Relaxed structures from a DFT study of GeCl4 adsorbed on hydroxylated α-Al2O3(0001), with 15.3 bridging OH per nm²

They can include metastable forms and reference structures, such as a clean host or a free molecule. Learned potentials proposed many of the starting structures, and made any amorphous part.

The free adsorbate (4 Cl and 1 Ge atoms), relaxed in r2SCAN+rVV10:
5
pbc="F F F"
Ge 0 0 0
Cl -0.201 1.583 -1.388
Cl -1.106 0.449 1.745
Cl 2.04 -0.244 0.502
Cl -0.733 -1.788 -0.859

A slab (49 Al, 4 Cl, 1 Ge, 21 H and 84 O atoms), relaxed in r2SCAN+rVV10 with the first 35 atoms held:
159
Lattice="12.5758 0 0 -6.2879 10.891 0 0 0 28" pbc="T T F"
Al 0.001 0 5
Al 8.085 1.556 5
Al 3.594 3.112 5
Al -0.897 4.668 5
Al 7.187 6.224 5
Al 2.696 7.78 5
Al -1.796 9.335 5
O 11.002 0.59 5.137
O 1.299 1.069 5.137
O 3.871 1.453 5.137
O 6.511 2.146 5.137
O 9.383 2.625 5.137
O -0.621 3.009 5.137
O 2.019 3.702 5.137
O 4.892 4.181 5.137
O 7.464 4.565 5.137
O -2.472 5.258 5.137
O 0.401 5.737 5.137
O 2.972 6.121 5.137
O 5.612 6.814 5.137
O -4.091 7.293 5.137
O -1.519 7.677 5.137
O 1.121 8.369 5.137
O 3.994 8.848 5.137
O 6.565 9.233 5.137
O -3.37 9.925 5.137
O -0.498 10.404 5.137
O 2.074 10.789 5.137
Al 5.391 1.038 6.002
Al 0.899 2.594 6.002
Al 8.984 4.149 6.002
Al 4.492 5.705 6.002
Al 0.001 7.261 6.002
Al -4.49 8.817 6.002
Al 3.594 10.373 6.002
Al 2.696 0.519 6.281
Al 10.78 2.075 6.281
Al 6.289 3.631 6.281
Al 1.797 5.187 6.281
Al -2.694 6.743 6.281
Al 5.39 8.299 6.281
Al 0.899 9.854 6.28
O 4.275 0.065 7.281
O 6.788 0.559 7.278
O 9.598 0.933 7.279
O -0.216 1.621 7.28
O 2.297 2.115 7.278
O 5.106 2.489 7.279
O 7.869 3.177 7.28
O 10.382 3.671 7.278
O 0.615 4.045 7.279
O 3.377 4.733 7.28
O 5.89 5.227 7.279
O 8.7 5.601 7.279
O -1.115 6.289 7.28
O 1.399 6.782 7.278
O 4.208 7.156 7.28
O 6.97 7.845 7.281
O -3.093 8.338 7.279
O -0.284 8.712 7.279
O 2.478 9.401 7.28
O 4.992 9.894 7.278
O -4.775 10.268 7.279
Al 2.696 7.779 8.15
Al 0.001 -0.001 8.151
Al 8.086 1.555 8.151
Al 3.594 3.111 8.15
Al -0.897 4.667 8.151
Al 7.188 6.222 8.151
Al -1.795 9.334 8.152
Al 5.387 1.038 8.611
Al 0.896 2.595 8.611
Al 8.981 4.15 8.611
Al 4.489 5.706 8.611
Al -0.003 7.262 8.611
Al -4.494 8.818 8.612
Al 3.59 10.373 8.611
O 8.36 0.121 9.464
O 11.185 0.477 9.468
O 1.111 0.964 9.465
O 3.868 1.676 9.461
O 6.695 2.034 9.466
O 9.197 2.521 9.466
O -0.624 3.232 9.462
O 2.205 3.592 9.466
O 4.704 4.077 9.466
O 7.463 4.788 9.461
O -2.289 5.146 9.469
O 0.212 5.632 9.464
O 2.97 6.342 9.465
O 5.795 6.701 9.469
O 8.298 7.188 9.468
O -1.521 7.9 9.465
O 1.304 8.258 9.466
O 3.806 8.744 9.465
O 6.563 9.455 9.465
O -3.187 9.813 9.469
O -0.685 10.3 9.467
Al 2.695 0.518 10.386
Al 10.781 2.073 10.386
Al 6.29 3.628 10.383
Al 1.796 5.184 10.388
Al -2.693 6.741 10.388
Al 5.389 8.296 10.388
Al 0.899 9.853 10.387
Al 12.553 0.02 10.722
Al 8.063 1.576 10.722
Al 3.572 3.132 10.721
Al -0.92 4.687 10.723
Al 7.165 6.243 10.722
Al 2.67 7.799 10.719
Al -1.82 9.357 10.724
O 6.939 0.444 11.611
H 4.817 0.606 11.649
O 9.604 1.099 11.568
O -0.422 1.542 11.628
O 2.438 2.002 11.598
H 0.332 2.156 11.644
O 5.115 2.652 11.559
O 7.661 3.097 11.629
O -2.043 3.554 11.612
O 0.623 4.207 11.559
O 3.171 4.648 11.645
O 6.041 5.107 11.602
O 8.706 5.766 11.568
O -1.32 6.209 11.631
O 1.541 6.668 11.6
H -0.565 6.822 11.648
O 4.21 7.326 11.567
O 6.761 7.761 11.634
O -2.943 8.223 11.612
O -0.279 8.881 11.57
O 2.271 9.32 11.629
O 5.141 9.778 11.612
H 3.024 9.935 11.649
O -4.769 10.434 11.569
O -2.222 10.879 11.631
H 8.414 3.712 11.651
H 3.922 5.266 11.657
H 7.515 8.376 11.655
H 7.338 0.158 12.436
H 2.812 1.735 12.44
H -1.642 3.267 12.436
H 6.429 4.812 12.429
H 1.9 6.395 12.447
H -2.543 7.935 12.436
H 5.54 9.493 12.437
H 9.771 1.361 12.473
H 5.284 2.887 12.47
H 0.806 4.44 12.469
H 8.872 6.024 12.474
H 4.352 7.607 12.471
H -0.111 9.145 12.474
H -4.601 10.695 12.474
Cl 4.816 5.87 14.579
Cl 3.756 2.571 14.767
Cl 1.411 5.17 14.806
Ge 3.364 4.562 15.376
Cl 3.462 4.629 17.49

A slab (49 Al, 4 Cl, 1 Ge, 21 H and 84 O atoms), relaxed in r2SCAN+rVV10 with the first 35 atoms held:
159
Lattice="12.5758 0 0 -6.2879 10.891 0 0 0 28" pbc="T T F"
Al 0.001 0 5
Al 8.085 1.556 5
Al 3.594 3.112 5
Al -0.897 4.668 5
Al 7.187 6.224 5
Al 2.696 7.78 5
Al -1.796 9.335 5
O 11.002 0.59 5.137
O 1.299 1.069 5.137
O 3.871 1.453 5.137
O 6.511 2.146 5.137
O 9.383 2.625 5.137
O -0.621 3.009 5.137
O 2.019 3.702 5.137
O 4.892 4.181 5.137
O 7.464 4.565 5.137
O -2.472 5.258 5.137
O 0.401 5.737 5.137
O 2.972 6.121 5.137
O 5.612 6.814 5.137
O -4.091 7.293 5.137
O -1.519 7.677 5.137
O 1.121 8.369 5.137
O 3.994 8.848 5.137
O 6.565 9.233 5.137
O -3.37 9.925 5.137
O -0.498 10.404 5.137
O 2.074 10.789 5.137
Al 5.391 1.038 6.002
Al 0.899 2.594 6.002
Al 8.984 4.149 6.002
Al 4.492 5.705 6.002
Al 0.001 7.261 6.002
Al -4.49 8.817 6.002
Al 3.594 10.373 6.002
Al 2.696 0.519 6.281
Al 10.78 2.075 6.281
Al 6.289 3.631 6.281
Al 1.797 5.187 6.281
Al -2.694 6.743 6.281
Al 5.39 8.299 6.281
Al 0.899 9.854 6.281
O 4.275 0.066 7.281
O 6.789 0.559 7.278
O 9.598 0.933 7.279
O -0.216 1.621 7.281
O 2.298 2.115 7.278
O 5.106 2.489 7.279
O 7.869 3.177 7.28
O 10.382 3.671 7.278
O 0.615 4.045 7.279
O 3.377 4.733 7.281
O 5.89 5.227 7.278
O 8.7 5.601 7.278
O -1.114 6.289 7.28
O 1.399 6.783 7.278
O 4.208 7.156 7.279
O 6.97 7.845 7.28
O -3.092 8.339 7.278
O -0.283 8.712 7.279
O 2.478 9.401 7.28
O 4.992 9.895 7.278
O -4.775 10.268 7.279
Al 7.188 6.222 8.149
Al 8.086 1.555 8.151
Al 3.595 3.111 8.151
Al -0.897 4.667 8.151
Al 2.697 7.779 8.15
Al -1.795 9.334 8.151
Al -6.286 10.89 8.152
Al 5.388 1.038 8.611
Al 0.896 2.594 8.612
Al 8.981 4.15 8.611
Al 4.489 5.706 8.611
Al -0.002 7.262 8.611
Al -4.494 8.818 8.611
Al 3.591 10.374 8.611
O 8.36 0.122 9.463
O 11.186 0.478 9.468
O 1.113 0.965 9.467
O 3.869 1.677 9.464
O 6.695 2.034 9.468
O 9.197 2.521 9.466
O -0.622 3.233 9.464
O 2.203 3.59 9.469
O 4.705 4.077 9.466
O 7.462 4.789 9.46
O -2.288 5.146 9.467
O 0.214 5.633 9.466
O 2.971 6.344 9.464
O 5.795 6.702 9.469
O 8.298 7.189 9.463
O -1.521 7.901 9.463
O 1.304 8.258 9.467
O 3.806 8.745 9.463
O 6.564 9.456 9.463
O -3.186 9.813 9.468
O -0.684 10.3 9.466
Al 2.696 0.518 10.388
Al 10.781 2.074 10.387
Al 6.29 3.63 10.385
Al 1.797 5.186 10.386
Al -2.693 6.742 10.386
Al 5.39 8.297 10.386
Al 0.9 9.854 10.387
Al 12.555 0.02 10.723
Al 8.063 1.577 10.722
Al 3.573 3.131 10.721
Al -0.921 4.689 10.722
Al 7.165 6.244 10.718
Al 2.672 7.801 10.719
Al -1.818 9.356 10.723
O 6.938 0.444 11.609
O 9.604 1.1 11.568
O -0.422 1.542 11.629
O 2.449 2 11.612
O 5.113 2.658 11.571
O 7.663 3.098 11.628
O -2.044 3.555 11.61
O 0.621 4.213 11.57
O 3.172 4.654 11.625
O 6.046 5.109 11.608
H 3.925 5.271 11.642
O 8.708 5.769 11.562
O -1.32 6.21 11.628
O 1.549 6.668 11.61
H -0.567 6.825 11.648
O 4.211 7.33 11.573
O 6.763 7.761 11.63
O -2.943 8.223 11.61
O -0.277 8.88 11.567
O 2.273 9.321 11.627
O 5.143 9.778 11.608
H 3.025 9.937 11.649
O -4.768 10.434 11.568
O -2.219 10.877 11.628
H 4.823 0.601 11.65
H 0.331 2.156 11.651
H 8.415 3.713 11.651
H 7.516 8.377 11.655
H 7.332 0.16 12.437
H 2.849 1.71 12.435
H -1.647 3.269 12.436
H 6.454 4.817 12.427
H 1.949 6.392 12.438
H -2.547 7.936 12.437
H 5.54 9.483 12.432
H 9.77 1.362 12.473
H 5.28 2.928 12.474
H 0.779 4.487 12.473
H 8.854 6.05 12.465
H 4.349 7.637 12.469
H -0.109 9.137 12.473
H -4.6 10.688 12.476
Cl 4.228 5.42 14.504
Cl 7.636 5.834 14.872
Cl 5.507 8.607 14.912
Ge 5.731 6.565 15.446
Cl 5.567 6.409 17.55

A slab (49 Al, 4 Cl, 1 Ge, 21 H and 84 O atoms), relaxed in r2SCAN+rVV10 with the first 35 atoms held:
159
Lattice="12.5758 0 0 -6.2879 10.891 0 0 0 28" pbc="T T F"
Al 0.001 0 5
Al 8.085 1.556 5
Al 3.594 3.112 5
Al -0.897 4.668 5
Al 7.187 6.224 5
Al 2.696 7.78 5
Al -1.796 9.335 5
O 11.002 0.59 5.137
O 1.299 1.069 5.137
O 3.871 1.453 5.137
O 6.511 2.146 5.137
O 9.383 2.625 5.137
O -0.621 3.009 5.137
O 2.019 3.702 5.137
O 4.892 4.181 5.137
O 7.464 4.565 5.137
O -2.472 5.258 5.137
O 0.401 5.737 5.137
O 2.972 6.121 5.137
O 5.612 6.814 5.137
O -4.091 7.293 5.137
O -1.519 7.677 5.137
O 1.121 8.369 5.137
O 3.994 8.848 5.137
O 6.565 9.233 5.137
O -3.37 9.925 5.137
O -0.498 10.404 5.137
O 2.074 10.789 5.137
Al 5.391 1.038 6.002
Al 0.899 2.594 6.002
Al 8.984 4.149 6.002
Al 4.492 5.705 6.002
Al 0.001 7.261 6.002
Al -4.49 8.817 6.002
Al 3.594 10.373 6.002
Al 2.696 0.519 6.281
Al 10.78 2.075 6.281
Al 6.289 3.631 6.281
Al 1.797 5.187 6.281
Al -2.694 6.743 6.281
Al 5.39 8.299 6.281
Al 0.899 9.854 6.281
O 4.276 0.065 7.28
O 6.789 0.559 7.278
O 9.598 0.933 7.28
O -0.216 1.621 7.281
O 2.297 2.116 7.278
O 5.107 2.489 7.278
O 7.869 3.177 7.281
O 10.382 3.671 7.278
O 0.615 4.045 7.279
O 3.377 4.733 7.28
O 5.89 5.226 7.277
O 8.699 5.601 7.279
O -1.115 6.289 7.28
O 1.399 6.783 7.278
O 4.208 7.156 7.279
O 6.971 7.845 7.28
O -3.092 8.338 7.278
O -0.283 8.712 7.279
O 2.479 9.401 7.28
O 4.992 9.895 7.279
O -4.775 10.268 7.279
Al 3.595 3.11 8.15
Al 8.086 1.554 8.152
Al -0.897 4.667 8.15
Al 7.187 6.222 8.15
Al 2.696 7.778 8.15
Al -1.795 9.334 8.151
Al -6.286 10.89 8.151
Al 5.388 1.038 8.611
Al 0.896 2.595 8.612
Al 8.98 4.15 8.612
Al 4.489 5.706 8.611
Al -0.002 7.262 8.611
Al -4.494 8.817 8.611
Al 3.591 10.374 8.612
O 8.361 0.121 9.465
O 11.186 0.478 9.47
O 1.111 0.965 9.466
O 3.867 1.676 9.46
O 6.695 2.034 9.468
O 9.196 2.521 9.468
O -0.623 3.232 9.464
O 2.202 3.591 9.47
O 4.703 4.077 9.465
O 7.461 4.788 9.463
O -2.289 5.146 9.468
O 0.213 5.631 9.464
O 2.97 6.342 9.463
O 5.798 6.702 9.464
O 8.299 7.188 9.466
O -1.521 7.9 9.464
O 1.305 8.258 9.467
O 3.806 8.743 9.466
O 6.564 9.456 9.463
O -3.186 9.812 9.467
O -0.684 10.3 9.467
Al 2.696 0.517 10.384
Al 10.78 2.074 10.388
Al 6.288 3.629 10.387
Al 1.796 5.185 10.388
Al -2.694 6.741 10.387
Al 5.391 8.297 10.385
Al 0.9 9.852 10.388
Al 12.554 0.02 10.724
Al 8.062 1.577 10.724
Al 3.571 3.131 10.72
Al -0.921 4.688 10.721
Al 7.164 6.243 10.721
Al 2.673 7.798 10.721
Al -1.818 9.355 10.722
O 6.94 0.442 11.612
H 4.821 0.602 11.648
O 9.604 1.101 11.57
O -0.42 1.542 11.632
O 2.448 1.996 11.606
H 0.333 2.158 11.646
O 5.112 2.651 11.56
O 7.658 3.098 11.632
O -2.044 3.555 11.611
O 0.62 4.213 11.567
O 3.175 4.651 11.641
O 6.032 5.114 11.601
H 3.928 5.268 11.642
O 8.704 5.766 11.568
O -1.321 6.209 11.628
O 1.543 6.666 11.599
H -0.568 6.824 11.647
O 4.218 7.32 11.558
O 6.762 7.764 11.629
O -2.943 8.222 11.611
O -0.277 8.879 11.569
O 2.273 9.317 11.632
O 5.141 9.778 11.61
O -4.768 10.433 11.567
O -2.219 10.877 11.628
H 8.409 3.716 11.654
H 7.516 8.379 11.651
H 3.028 9.93 11.653
H 7.338 0.157 12.437
H 2.849 1.707 12.429
H -1.645 3.271 12.437
H 6.4 4.837 12.442
H 1.917 6.397 12.441
H -2.545 7.935 12.436
H 5.532 9.488 12.436
H 9.769 1.365 12.474
H 5.273 2.904 12.468
H 0.78 4.478 12.473
H 8.869 6.026 12.474
H 4.398 7.543 12.47
H -0.114 9.144 12.474
H -4.595 10.688 12.472
Cl 1.825 3.288 14.64
Cl 3.002 6.563 14.733
Cl 5.251 3.894 14.809
Ge 3.326 4.572 15.385
Cl 3.247 4.561 17.501
